Relaxed point defects in Cu2Ta4O11 (C2/c)

Each is one defect in a periodic cell, named by the atoms that it adds and removes. Nearby atoms may have rearranged, and its site needn't be the most stable one. Unless it was free, the lattice is the bulk crystal's, which may come from another functional.

Ta in place of one O atom (Cu12O65Ta25, charge +3), loosely relaxed in r2SCAN:
102
Lattice="-5.4088 -9.2907 0.0148 -5.4088 9.2907 0.0148 3.5856 0 -12.4559" pbc="T T T"
Ta -4.479 -4.609 -12.424
Ta 0.824 -1.481 -12.377
Ta -4.541 1.219 -12.357
Cu -1.855 3.167 -12.44
Cu -1.832 6.132 -12.402
O -4.599 3.192 -11.379
O -3.032 -5.36 -11.314
O -0.453 -2.614 -11.336
O -5.929 0.482 -11.313
O -2.937 0.846 -11.312
O -0.44 3.664 -11.331
O -3.05 7.022 -11.305
O -4.723 -3.081 -11.237
O 0.651 -0.041 -11.211
O -0.91 -4.74 -9.734
O -0.918 1.5 -9.662
O -6.324 -1.597 -9.635
Ta -2.736 -5.559 -9.375
Ta -4.644 -2.717 -9.377
O -2.697 -3.202 -9.339
Ta -0.738 -2.753 -9.339
O -4.001 -0.862 -9.3
O -1.355 -0.841 -9.321
Ta 0.706 0.379 -9.28
Ta -2.689 0.628 -9.294
O 1.368 2.243 -9.344
O -6.782 2.258 -9.325
O -2.742 3.045 -9.329
Ta -4.688 3.457 -9.334
Ta -0.781 3.499 -9.343
O -4.099 5.359 -9.335
O -1.431 5.358 -9.342
Ta -2.721 6.851 -9.334
O -2.742 9.209 -9.312
Ta -6.211 0.361 -9.196
O -4.523 1.468 -9.169
O -4.532 -4.7 -9
O 0.885 -1.616 -8.975
O -2.41 -5.38 -7.381
O -0.725 -3.187 -7.442
O -5.039 -2.587 -7.353
O -6.106 0.002 -7.374
O -2.44 0.887 -7.355
O -0.718 3.09 -7.448
O -4.994 3.558 -7.372
O -2.431 7.044 -7.35
O 0.377 0.555 -7.326
Cu -3.704 -3.266 -6.257
Ta -6.293 4.587 -6.274
Cu -3.644 -6.181 -6.223
Ta -6.31 -1.636 -6.209
Cu 1.776 0.017 -6.231
Cu -3.701 0.101 -6.216
Ta -0.934 1.633 -6.213
Cu -3.61 3.086 -6.204
Cu -3.687 6.236 -6.217
O -2.331 -3.783 -5.095
O -4.857 -0.804 -5.058
O -7.648 -0.503 -5.096
O -2.205 2.624 -5.068
O -4.887 5.358 -5.067
O -4.817 -6.983 -5.011
O -6.511 -3.042 -4.952
O -1.094 0.102 -4.984
O -6.487 3.078 -4.997
O -2.749 -1.441 -3.516
O -8.103 1.631 -3.378
O -2.695 4.812 -3.412
Ta -2.465 -3.35 -3.228
Ta -8.076 -0.431 -3.191
Ta -6.407 2.692 -3.162
O -3.419 7.141 -3.17
O -4.578 -9.091 -3.076
Ta -4.536 -6.908 -3.071
O -5.876 -5.384 -3.15
Ta -6.361 -3.485 -3.06
O -4.453 -3.036 -3.131
O -0.615 -2.291 -3.114
Ta -4.538 -0.607 -3.118
Ta -1.154 -0.286 -3.135
O -3.081 0.846 -3.099
Ta -2.518 2.813 -3.057
O -4.465 3.258 -3.104
Ta -4.538 5.527 -3.086
O -5.686 0.94 -3.031
O -6.363 -1.442 -2.807
O -6.351 4.684 -2.784
O -3.217 -5.349 -2.684
O -0.901 1.648 -2.599
O -4.198 -0.916 -1.173
O -7.998 -0.024 -1.24
O -2.505 3.16 -1.19
O -6.787 -3.611 -1.128
O -2.573 -3.279 -1.132
O -1.451 -0.576 -1.118
O -6.893 2.615 -1.072
O -4.216 5.368 -1.147
Ta -2.928 -5.17 -0.677
Cu -5.165 -6.368 -0.398
Cu -5.512 -9.075 -0.059
Cu -5.068 -3.95 -0.01
Cu -5.314 0.033 -0.009

Ta in place of one O atom (Cu12O65Ta25, charge +5), loosely relaxed in r2SCAN:
102
Lattice="-5.4088 -9.2907 0.0148 -5.4088 9.2907 0.0148 3.5856 0 -12.4559" pbc="T T T"
Ta -4.507 -4.668 -12.4
Ta 0.889 -1.457 -12.364
Cu -1.934 3.292 -12.433
Cu -1.817 6.127 -12.408
Ta -4.47 1.235 -12.188
O -2.984 -5.42 -11.358
O -0.398 -2.659 -11.354
O -4.623 3.225 -11.414
O -5.964 0.483 -11.348
O -2.881 0.68 -11.327
O -0.455 3.633 -11.331
O -3.025 7.011 -11.306
O -4.703 -3.121 -11.229
O 0.654 -0.027 -11.213
O -0.886 -4.752 -9.751
O -6.313 -1.603 -9.645
O -0.93 1.473 -9.647
Ta -2.713 -5.555 -9.385
Ta -4.657 -2.754 -9.36
O -4.501 1.443 -9.397
O -2.684 -3.249 -9.346
Ta -0.712 -2.782 -9.33
O -1.363 -0.891 -9.326
Ta 0.729 0.387 -9.276
Ta -2.672 0.552 -9.263
O 1.376 2.239 -9.346
O -6.753 2.26 -9.288
O -2.741 3.061 -9.322
Ta -4.678 3.449 -9.298
Ta -0.782 3.475 -9.323
O -4.089 5.352 -9.331
O -1.395 5.357 -9.333
Ta -2.704 6.837 -9.318
O -2.724 9.216 -9.315
O -3.995 -0.901 -9.239
Ta -6.209 0.352 -9.193
O -4.518 -4.729 -9
O 0.896 -1.619 -9.007
O -2.379 -5.38 -7.394
O -0.695 -3.196 -7.44
O -6.068 0.017 -7.373
O -0.719 3.085 -7.44
O -4.967 3.533 -7.367
O -5.066 -2.605 -7.338
O 0.371 0.55 -7.327
O -2.482 0.869 -7.347
O -2.446 7.055 -7.347
Cu -3.641 -6.184 -6.28
Cu -3.727 -3.302 -6.259
Ta -6.282 4.589 -6.276
Ta -6.322 -1.618 -6.208
Cu 1.774 0.023 -6.222
Cu -3.722 0.073 -6.2
Ta -0.978 1.606 -6.239
Cu -3.575 3.148 -6.178
Cu -3.669 6.209 -6.192
O -4.816 -6.964 -5.061
O -2.33 -3.811 -5.11
O -7.655 -0.488 -5.066
O -2.186 2.618 -5.056
O -6.555 -3.037 -4.953
O -4.878 -0.825 -5.045
O -1.067 0.094 -4.999
O -6.452 3.034 -5.033
O -4.879 5.336 -5.045
O -2.737 -1.438 -3.557
O -8.123 1.688 -3.381
O -2.718 4.795 -3.397
Ta -2.481 -3.338 -3.262
Ta -4.567 -6.894 -3.18
O -4.471 -2.995 -3.157
Ta -8.023 -0.366 -3.151
Ta -1.14 -0.286 -3.154
Ta -6.375 2.692 -3.218
O -4.555 -9.07 -3.082
O -5.863 -5.372 -3.135
Ta -6.402 -3.479 -3.087
O -0.608 -2.28 -3.127
Ta -4.54 -0.639 -3.113
O -3.1 0.834 -3.095
O -4.482 3.181 -3.073
Ta -4.534 5.59 -3.073
O -3.391 7.17 -3.098
O -5.787 0.877 -3.024
Ta -2.538 2.786 -3.046
O -6.368 4.687 -2.796
O -3.286 -5.309 -2.665
O -6.373 -1.467 -2.744
O -0.895 1.646 -2.623
O -4.143 -0.97 -1.195
O -7.989 0.144 -1.202
O -2.499 3.133 -1.188
O -6.782 -3.651 -1.118
O -2.605 -3.28 -1.138
O -1.443 -0.597 -1.147
O -6.993 2.722 -1.061
O -4.218 5.328 -1.143
Ta -2.91 -5.139 -0.714
Cu -5.205 -6.15 -0.262
Cu -0.087 0.068 -0.078
Cu -5.312 -3.332 -0.012
Cu -5.288 -0.116 -0.031

Ta in place of one O atom (Cu12O65Ta25, charge +7), loosely relaxed in r2SCAN:
102
Lattice="-5.4088 -9.2907 0.0148 -5.4088 9.2907 0.0148 3.5856 0 -12.4559" pbc="T T T"
Cu -1.776 6.247 -12.421
Ta -4.567 1.593 -12.344
Cu -1.77 3.006 -12.336
O -3.037 -5.309 -11.336
O -0.394 -2.638 -11.341
O 0.641 -0.058 -11.278
O -5.86 0.511 -11.266
O -2.987 0.847 -11.292
O -0.403 3.661 -11.261
O -3.002 7.046 -11.257
O -4.763 -3.105 -11.227
O -4.646 3.033 -11.091
O -0.994 1.511 -9.552
O -1.612 -7.071 -9.468
O -0.867 -4.809 -9.535
O 2.618 -0.144 -9.46
Ta -2.762 -5.476 -9.447
O -2.678 -3.314 -9.375
Ta -4.7 -2.768 -9.386
Ta -0.666 -2.799 -9.403
O -3.856 -1.021 -9.38
O -1.261 -0.851 -9.384
Ta 0.646 0.361 -9.44
Ta -2.745 0.471 -9.39
O 1.221 2.341 -9.415
O -6.267 -1.477 -9.286
Ta -6.304 0.528 -9.343
Ta -0.695 3.484 -9.265
O -4.098 5.449 -9.257
O -1.278 5.47 -9.314
Ta -2.699 6.952 -9.312
O -2.648 3.239 -9.157
Ta -4.511 3.498 -9.221
O 0.868 -1.594 -8.883
O -4.535 1.406 -8.927
O -4.484 -4.664 -8.765
O -0.853 -3.22 -7.417
O -2.339 0.717 -7.369
O 0.732 0.699 -7.278
O -0.591 3.107 -7.315
O -2.393 -5.884 -7.22
O -4.963 -2.389 -7.227
O -6.722 0.465 -7.205
O -4.97 3.542 -7.23
O -2.507 7.138 -7.242
Cu -4.292 -5.529 -6.454
Ta -0.936 -4.646 -6.297
Ta -6.302 -1.466 -6.254
Ta -0.911 1.433 -6.348
Cu -3.629 -3.1 -6.161
Cu -3.668 0.136 -6.193
Cu -3.517 2.984 -6.168
Cu -3.645 6.103 -6.185
Cu -3.908 8.579 -6.167
Ta -7.937 1.644 -6.082
O -4.215 -7.121 -5.054
O -2.292 -3.81 -5.092
O -4.91 -0.625 -5.052
O -2.045 2.482 -5.109
O -4.896 5.243 -5.089
O -6.601 -2.765 -4.96
O -7.774 -0.074 -4.969
O -0.866 0.008 -5.015
O -6.775 2.66 -4.967
O -2.699 4.724 -3.603
O -2.734 -1.507 -3.434
O -4.562 -3.478 -3.275
O -5.962 -5.51 -3.154
Ta -1.024 -0.483 -3.174
O -3.377 1.031 -3.199
O -5.501 7.206 -3.227
Ta -4.586 -6.881 -3.052
O -2.966 -5.733 -3.056
Ta -2.717 -3.558 -3.105
Ta -6.507 -3.473 -3.097
Ta -4.509 -0.435 -3.104
O -9.625 0.418 -3.059
Ta -2.483 2.771 -3.121
O -4.545 3.294 -3.101
Ta -4.478 5.547 -3.142
O -8.416 -2.284 -3
O -6.165 0.884 -3.023
Ta -7.868 -0.464 -2.906
Ta -6.394 2.841 -2.916
O -0.959 1.483 -2.757
O -6.332 4.851 -2.836
O -6.131 -1.528 -2.717
O -2.637 -3.11 -1.273
O -2.555 3.161 -1.257
O -6.779 -3.672 -1.154
O -4.109 -0.751 -1.184
O -1.302 -0.675 -1.168
O -4.218 5.392 -1.185
O -4.165 -6.985 -1.113
O -7.904 0.052 -1.112
O -6.764 2.592 -1.04
Cu -5.352 -6.065 -0.013
Cu -5.363 -3.179 -0.025
Ta -2.676 -1.574 -0.041
Cu -5.309 0.074 0.002
Ta -2.782 4.643 -0.031
Cu -5.337 9.157 -0.011

Ta in place of one O atom (Cu12O65Ta25, charge -1), loosely relaxed in r2SCAN:
102
Lattice="-5.4088 -9.2907 0.0148 -5.4088 9.2907 0.0148 3.5856 0 -12.4559" pbc="T T T"
Ta 0.953 -1.506 -12.44
Cu -1.763 0.031 -12.432
Ta -4.624 1.345 -12.431
Cu -1.84 3.146 -12.423
O -0.416 -2.598 -11.356
O -3.131 -5.312 -11.27
O -2.976 0.856 -11.289
O -4.637 3.208 -11.315
O -0.452 3.674 -11.312
O -3.005 7.03 -11.252
O -4.734 -3.072 -11.209
O 0.735 -0.072 -11.213
O -5.839 0.438 -11.214
O -0.939 -4.732 -9.731
O -0.901 1.499 -9.706
O -6.329 -1.648 -9.568
Ta -2.768 -5.521 -9.363
Ta -0.695 -2.749 -9.361
O -6.777 2.296 -9.351
Ta -4.749 3.398 -9.356
O -2.679 -3.21 -9.345
Ta -4.591 -2.662 -9.338
O -3.925 -0.877 -9.307
O -1.286 -0.823 -9.345
O 2.654 -0.01 -9.315
Ta -6.259 0.368 -9.303
Ta 0.692 0.356 -9.308
Ta -2.692 0.683 -9.3
O 1.329 2.277 -9.333
O -2.755 2.956 -9.317
Ta -0.776 3.464 -9.305
O -4.151 5.349 -9.326
O -1.539 5.256 -9.299
Ta -2.719 6.769 -9.299
O -4.565 -4.662 -8.982
O -4.548 1.444 -9.04
O 0.919 -1.628 -8.944
O -0.757 -3.182 -7.461
O -2.441 -5.398 -7.366
O -6.114 -0.015 -7.411
O -2.367 0.864 -7.371
O -0.732 3.071 -7.433
O -5.03 3.59 -7.362
O -4.99 -2.559 -7.337
O 0.422 0.558 -7.332
O -2.395 7.036 -7.337
Ta -0.944 -4.674 -6.265
Cu -3.587 -9.221 -6.193
Cu -3.642 -3.142 -6.204
Ta -6.279 -1.529 -6.214
Cu -3.564 0.03 -6.21
Cu -3.656 2.987 -6.249
Cu -3.614 6.171 -6.227
Cu -3.586 -6.218 -6.116
Ta -0.789 1.648 -6.116
O -2.266 -3.702 -5.08
O -4.786 -0.821 -5.063
O -7.602 -0.477 -5.077
O -2.25 2.549 -5.101
O -4.853 5.337 -5.108
O -4.815 -6.986 -4.956
O -6.494 -3.038 -4.998
O -1.104 0.007 -5.043
O -6.531 3.08 -4.999
O -2.726 -1.503 -3.453
O -2.731 4.723 -3.505
O -8.143 1.625 -3.31
Ta -1.118 -0.358 -3.183
O -3.235 7.025 -3.165
O -5.937 -5.371 -3.101
Ta -6.481 -3.485 -3.126
Ta -2.502 -3.437 -3.093
O -4.499 -2.999 -3.072
O -0.517 -2.31 -3.137
Ta -4.519 -0.686 -3.078
Ta -8.034 -0.404 -3.118
O 0.855 0.007 -3.052
O -5.766 0.847 -3.082
O -3.15 0.803 -3.102
Ta -6.423 2.642 -3.145
Ta -2.527 2.754 -3.082
O -4.477 3.177 -3.094
Ta -4.538 5.511 -3.147
O -3.245 -5.28 -2.859
O -6.337 -1.477 -2.799
O -0.957 1.58 -2.803
O -6.322 4.655 -2.848
Ta -4.534 -6.875 -2.695
O -7.894 -0.035 -1.229
O -2.434 3.159 -1.19
O -4.254 5.352 -1.178
O -6.881 -3.572 -1.142
O -2.397 -3.242 -1.101
O -4.178 -0.893 -1.12
O -1.378 -0.536 -1.125
O -6.808 2.695 -1.124
Ta -3.273 -5.411 -0.752
Cu -5.32 -8.49 -0.529
Cu -5.617 -6.104 -0.353
Cu -5.147 -3.655 -0.088
Ta -2.751 4.729 -0.001
Cu -5.506 6.085 -0.001

Ta in place of one O atom (Cu12O65Ta25, charge -3), loosely relaxed in r2SCAN:
102
Lattice="-5.4088 -9.2907 0.0148 -5.4088 9.2907 0.0148 3.5856 0 -12.4559" pbc="T T T"
Ta -4.416 -4.674 -12.416
Cu -1.786 0.142 -12.422
Cu -1.796 6.183 -12.385
Cu -1.671 2.929 -12.315
O -3.006 -5.403 -11.276
O -0.396 -2.535 -11.33
O -4.553 3.187 -11.318
O -0.33 3.598 -11.251
O -3.001 7.092 -11.3
O -4.721 -3.137 -11.217
O 0.713 -0.008 -11.195
O -5.852 0.483 -11.172
O -3.055 0.803 -11.237
O -0.919 -4.702 -9.737
O -6.321 -1.626 -9.614
O -0.897 1.492 -9.632
Ta -4.662 -2.733 -9.359
Ta -4.695 3.452 -9.434
O -4.072 5.372 -9.372
O -1.411 5.352 -9.35
O -3.982 -7.055 -9.277
Ta -2.707 -5.535 -9.308
O -2.711 -3.198 -9.338
Ta -0.737 -2.721 -9.349
O -1.387 -0.857 -9.331
Ta -6.151 0.367 -9.29
Ta 0.757 0.39 -9.31
Ta -2.705 0.643 -9.316
O -6.739 2.295 -9.317
O -2.717 3.044 -9.31
Ta -0.792 3.484 -9.294
Ta -2.727 6.856 -9.341
O -2.709 9.203 -9.273
O -4.046 -0.863 -9.249
O -4.523 -4.713 -8.968
O 0.897 -1.599 -8.97
O -4.507 1.5 -8.995
O -0.707 -3.154 -7.482
O -6.104 -0.048 -7.376
O -0.731 3.084 -7.421
O -4.989 3.632 -7.39
O -2.412 7.002 -7.366
O -2.41 -5.356 -7.347
O -5.03 -2.626 -7.343
O 0.395 0.547 -7.324
O -2.4 0.87 -7.35
Cu -3.626 -3.143 -6.253
Cu -3.671 2.983 -6.255
Ta -6.299 -1.579 -6.224
Cu -3.622 0.044 -6.206
Cu 1.761 -0.034 -6.214
Ta -6.242 4.616 -6.214
Cu -3.646 6.231 -6.19
Cu -3.637 -6.107 -6.12
Ta -0.833 1.633 -6.125
O -2.19 -3.553 -5.158
O -4.844 -0.82 -5.059
O -7.667 -0.613 -5.1
O -2.301 2.518 -5.086
O -4.892 -6.914 -4.993
O -6.493 -3.089 -4.994
O -1.09 0.005 -5.025
O -6.542 3.181 -4.994
O -4.847 5.385 -5.033
O -8.31 1.545 -3.526
O -2.778 4.643 -3.483
O -2.74 -1.36 -3.419
O -3.233 -5.249 -3.269
Ta -2.569 -3.35 -3.217
Ta -0.979 -0.416 -3.17
O -5.901 -5.313 -3.073
Ta -6.569 -3.505 -3.12
O -4.514 -2.927 -3.12
O -0.565 -2.394 -3.13
Ta -4.608 -0.653 -3.078
Ta -7.963 -0.423 -3.104
O -6.065 0.743 -3.096
O -3.485 0.954 -3.099
Ta -6.719 2.672 -3.094
Ta -2.671 2.674 -3.078
O -4.634 3.289 -3.057
O -3.138 6.9 -3.087
O -4.518 9.058 -3.095
Ta -4.58 5.412 -3.009
O -1.005 1.559 -2.836
Ta -4.544 -6.753 -2.739
O -6.352 -1.543 -2.695
O -6.467 4.667 -2.56
O -2.583 -3.078 -1.157
O -1.401 -0.498 -1.153
O -7.989 -0.014 -1.229
O -2.548 3.103 -1.205
O -6.761 -3.68 -1.085
O -4.217 -0.789 -1.111
Ta -8.194 3.927 -1.135
O -4.193 5.341 -1.085
O -6.65 2.473 -0.962
Cu -5.384 -8.462 -0.612
Cu -5.143 -6.113 -0.227
Cu -4.904 -3.753 -0.179
Ta -2.693 -1.467 -0.007
Ta -8.31 1.429 -0.024

Ta in place of one O atom (Cu12O65Ta25, charge +2, atomic moments summing to 0.8 μB), loosely relaxed in r2SCAN:
102
Lattice="-5.4088 -9.2907 0.0148 -5.4088 9.2907 0.0148 3.5856 0 -12.4559" pbc="T T T"
Ta 0.967 -1.467 -12.42
Cu -1.69 -0.015 -12.424
Cu -1.89 3.208 -12.415
Cu -1.832 6.12 -12.417
Ta -4.526 1.173 -12.342
O -0.396 -2.636 -11.351
O -4.708 3.123 -11.408
O -3.091 -5.351 -11.302
O -5.932 0.43 -11.332
O -2.927 0.809 -11.312
O -0.458 3.678 -11.331
O -3.014 7 -11.283
O -4.712 -3.07 -11.227
O 0.69 -0.069 -11.223
O -0.926 -4.757 -9.747
O -0.919 1.486 -9.7
O -6.329 -1.642 -9.608
Ta -2.767 -5.539 -9.371
Ta -0.691 -2.771 -9.366
Ta -4.581 -2.671 -9.363
O -6.787 2.278 -9.351
O -4.14 5.314 -9.351
O -2.668 -3.233 -9.34
O -3.903 -0.892 -9.309
O -1.281 -0.832 -9.318
O 2.634 -0.003 -9.343
Ta 0.671 0.346 -9.282
Ta -6.295 0.352 -9.272
O 1.302 2.276 -9.343
O -2.77 2.945 -9.34
Ta -4.744 3.391 -9.331
Ta -0.759 3.452 -9.314
O -1.526 5.248 -9.314
Ta -2.706 6.749 -9.307
Ta -2.681 0.664 -9.224
O -4.56 1.414 -9.176
O -4.555 -4.669 -8.995
O 0.923 -1.648 -8.972
O -0.722 -3.227 -7.465
O -2.429 -5.427 -7.368
O -5.013 -2.555 -7.359
O -6.14 -0.006 -7.431
O -0.732 3.078 -7.438
O -5.01 3.516 -7.379
O -2.41 7.032 -7.353
O 0.408 0.561 -7.328
O -2.398 0.884 -7.337
Cu -3.669 -3.2 -6.254
Ta -6.322 4.578 -6.277
Cu -3.598 -9.228 -6.201
Ta -6.284 -1.574 -6.215
Cu -3.612 0.069 -6.184
Cu -3.617 2.99 -6.235
Cu -3.635 6.171 -6.231
Cu -3.559 -6.253 -6.098
Ta -0.762 1.69 -6.094
O -2.297 -3.752 -5.113
O -4.828 -0.807 -5.063
O -7.617 -0.474 -5.084
O -2.204 2.589 -5.078
O -4.868 5.318 -5.101
O -6.512 -3.042 -5
O -1.083 0.053 -5.024
O -6.531 3.061 -4.991
O -4.792 -6.984 -4.904
O -2.744 -1.469 -3.485
O -2.71 4.762 -3.469
O -8.137 1.626 -3.273
Ta -2.474 -3.39 -3.201
Ta -8.058 -0.418 -3.16
Ta -1.139 -0.32 -3.181
Ta -6.432 2.677 -3.153
O -3.354 7.098 -3.21
O -5.882 -5.381 -3.075
Ta -6.401 -3.51 -3.125
O -4.473 -3.027 -3.141
O -0.583 -2.308 -3.144
Ta -4.542 -0.647 -3.088
O -3.137 0.823 -3.114
Ta -2.541 2.773 -3.071
O -4.484 3.206 -3.089
Ta -4.531 5.525 -3.137
O -4.572 -9.187 -2.987
O -5.755 0.889 -3.043
O -3.18 -5.297 -2.758
O -6.357 -1.477 -2.807
O -6.324 4.678 -2.807
Ta -4.522 -6.895 -2.695
O -0.956 1.604 -2.692
O -4.161 -0.934 -1.155
O -7.928 -0.092 -1.209
O -2.476 3.175 -1.197
O -4.218 5.379 -1.178
O -6.828 -3.587 -1.15
O -2.578 -3.308 -1.133
O -1.382 -0.556 -1.121
O -6.904 2.678 -1.056
Ta -3.064 -5.246 -0.697
Cu -5.394 -8.476 -0.427
Cu -5.439 -5.963 -0.325
Cu -5.272 -3.378 -0.059
Ta -8.141 -4.591 0.022

Ta in place of one O atom (Cu12O65Ta25, charge +4, atomic moments summing to 0.8 μB), loosely relaxed in r2SCAN:
102
Lattice="-5.4088 -9.2907 0.0148 -5.4088 9.2907 0.0148 3.5856 0 -12.4559" pbc="T T T"
Ta -4.512 -4.652 -12.416
Ta 0.872 -1.473 -12.376
Cu -1.887 3.212 -12.438
Cu -1.821 6.128 -12.414
Ta -4.519 1.245 -12.293
O -4.617 3.214 -11.388
O -3.009 -5.412 -11.348
O -0.391 -2.667 -11.344
O -5.942 0.492 -11.323
O -2.919 0.791 -11.324
O -0.445 3.636 -11.329
O -3.026 7.015 -11.307
O -4.708 -3.111 -11.24
O 0.655 -0.044 -11.21
O -0.892 -4.751 -9.741
O -0.927 1.48 -9.651
O -6.314 -1.598 -9.644
Ta -2.72 -5.556 -9.389
Ta -4.658 -2.749 -9.373
O -2.691 -3.246 -9.349
Ta -0.717 -2.779 -9.319
O -3.997 -0.895 -9.284
O -1.365 -0.885 -9.336
Ta 0.724 0.386 -9.28
Ta -2.68 0.568 -9.289
O -4.503 1.455 -9.254
O 1.38 2.233 -9.344
O -6.766 2.258 -9.302
O -2.74 3.078 -9.327
Ta -4.679 3.451 -9.297
Ta -0.788 3.482 -9.329
O -4.092 5.36 -9.318
O -1.395 5.367 -9.339
Ta -2.71 6.849 -9.325
O -2.728 9.207 -9.311
Ta -6.203 0.359 -9.195
O -4.524 -4.726 -9.003
O 0.892 -1.616 -8.991
O -2.395 -5.388 -7.389
O -0.713 -3.197 -7.437
O -6.077 0.008 -7.374
O -2.46 0.867 -7.36
O -0.72 3.084 -7.443
O -4.983 3.546 -7.359
O -2.431 7.053 -7.35
O -5.044 -2.595 -7.348
O 0.373 0.546 -7.327
Cu -3.648 -6.19 -6.259
Cu -3.701 -3.262 -6.257
Ta -6.307 4.579 -6.259
Ta -6.306 -1.624 -6.213
Cu 1.781 0.023 -6.231
Cu -3.715 0.086 -6.212
Ta -0.962 1.609 -6.231
Cu -3.591 3.122 -6.182
Cu -3.668 6.221 -6.208
O -2.327 -3.788 -5.098
O -7.643 -0.491 -5.088
O -2.193 2.616 -5.062
O -4.874 5.344 -5.064
O -4.822 -6.977 -5.04
O -6.533 -3.043 -4.961
O -4.865 -0.814 -5.046
O -1.086 0.09 -4.995
O -6.472 3.063 -4.998
O -2.739 -1.442 -3.525
O -8.12 1.666 -3.387
O -2.709 4.792 -3.411
Ta -2.477 -3.348 -3.228
Ta -8.038 -0.389 -3.18
Ta -6.396 2.692 -3.165
O -4.561 -9.084 -3.082
Ta -4.553 -6.892 -3.134
O -5.856 -5.37 -3.142
Ta -6.395 -3.482 -3.086
O -4.47 -3 -3.142
O -0.599 -2.279 -3.123
Ta -4.541 -0.636 -3.108
Ta -1.139 -0.289 -3.147
O -3.102 0.835 -3.094
Ta -2.541 2.786 -3.056
O -4.478 3.199 -3.083
Ta -4.534 5.568 -3.094
O -3.388 7.154 -3.142
O -5.762 0.891 -3.018
O -6.372 -1.463 -2.769
O -6.35 4.694 -2.804
O -3.254 -5.32 -2.673
O -0.899 1.646 -2.628
O -4.173 -0.943 -1.171
O -7.994 0.065 -1.231
O -2.492 3.137 -1.193
O -4.211 5.345 -1.154
O -6.781 -3.648 -1.126
O -2.589 -3.277 -1.145
O -1.438 -0.582 -1.131
O -6.941 2.692 -1.069
Ta -2.965 -5.158 -0.668
Cu -5.247 -6.197 -0.306
Cu -0.091 0.14 -0.064
Cu -5.238 -3.506 -0.016
Cu -5.299 -0.03 -0.009

Ta in place of one O atom (Cu12O65Ta25, charge +6, atomic moments summing to 0.7 μB), loosely relaxed in r2SCAN:
102
Lattice="-5.4088 -9.2907 0.0148 -5.4088 9.2907 0.0148 3.5856 0 -12.4559" pbc="T T T"
Cu -1.799 6.243 -12.431
Ta -4.557 1.597 -12.345
Cu -1.791 3.058 -12.348
O -3.043 -5.306 -11.338
O -0.394 -2.632 -11.332
O 0.65 -0.054 -11.272
O -5.854 0.51 -11.26
O -2.984 0.844 -11.273
O -0.413 3.672 -11.261
O -3.01 7.041 -11.253
O -4.764 -3.097 -11.22
O -4.637 3.026 -11.075
O -0.987 1.512 -9.552
O -1.607 -7.071 -9.479
Ta -2.758 -5.476 -9.452
O -0.864 -4.81 -9.547
O 2.622 -0.144 -9.46
O -2.675 -3.312 -9.378
Ta -4.698 -2.763 -9.38
Ta -0.664 -2.801 -9.398
O -3.852 -1.019 -9.36
O -1.258 -0.851 -9.373
Ta 0.653 0.363 -9.442
Ta -2.736 0.474 -9.376
O 1.228 2.34 -9.427
O -6.267 -1.477 -9.311
Ta -6.298 0.527 -9.344
Ta -0.695 3.485 -9.271
O -1.28 5.471 -9.308
Ta -2.697 6.953 -9.315
Ta -4.512 3.497 -9.21
O -4.097 5.447 -9.249
O -2.647 3.237 -9.145
O 0.87 -1.593 -8.877
O -4.531 1.403 -8.915
O -4.483 -4.665 -8.781
O -0.858 -3.243 -7.422
O -2.304 0.73 -7.362
O 0.78 0.722 -7.271
O -0.577 3.111 -7.32
O -2.5 7.138 -7.251
O -2.415 -5.89 -7.237
O -4.975 -2.389 -7.237
O -6.73 0.472 -7.222
O -4.982 3.526 -7.23
Cu -4.283 -5.523 -6.458
Ta -0.945 -4.657 -6.28
Ta -0.885 1.448 -6.318
Cu -3.638 -3.096 -6.169
Ta -6.306 -1.467 -6.237
Cu -3.631 0.123 -6.195
Cu -3.526 2.976 -6.161
Cu -3.635 6.098 -6.194
Cu -3.927 8.557 -6.162
Ta -7.966 1.624 -6.105
O -4.247 -7.162 -5.052
O -2.299 -3.8 -5.105
O -4.894 -0.627 -5.071
O -2.038 2.486 -5.111
O -4.891 5.237 -5.108
O -6.591 -2.779 -4.974
O -7.767 -0.08 -4.997
O -0.87 -0.009 -5.031
O -6.811 2.678 -5
O -2.692 4.715 -3.617
O -2.706 -1.496 -3.432
O -4.564 -3.386 -3.277
Ta -0.943 -0.471 -3.169
O -3.357 1.02 -3.2
O -5.535 7.149 -3.237
O -5.927 -5.494 -3.13
Ta -6.514 -3.462 -3.089
Ta -2.714 -3.543 -3.104
Ta -4.479 -0.456 -3.115
Ta -2.49 2.774 -3.112
O -4.567 3.282 -3.114
Ta -4.472 5.529 -3.148
Ta -4.54 -6.943 -3.043
O -3.019 -5.615 -3.046
O -8.407 -2.272 -3.033
O -9.747 0.272 -3.025
O -6.085 0.86 -3.01
Ta -7.831 -0.378 -2.902
Ta -6.497 2.822 -2.936
O -0.952 1.503 -2.76
O -6.337 4.831 -2.848
O -6.144 -1.512 -2.72
O -2.632 -3.11 -1.257
O -4.113 -0.75 -1.173
O -1.297 -0.676 -1.163
O -2.562 3.167 -1.247
O -4.222 5.4 -1.182
O -4.172 -7.008 -1.09
O -6.787 -3.661 -1.138
O -7.893 0.044 -1.085
O -6.786 2.604 -1.032
Ta -2.678 -1.569 -0.058
Cu -5.381 -6.084 -0.024
Cu -5.366 -3.165 -0.019
Cu -5.318 0.066 0.015
Ta -2.786 4.66 -0.037
Cu -5.336 9.157 0
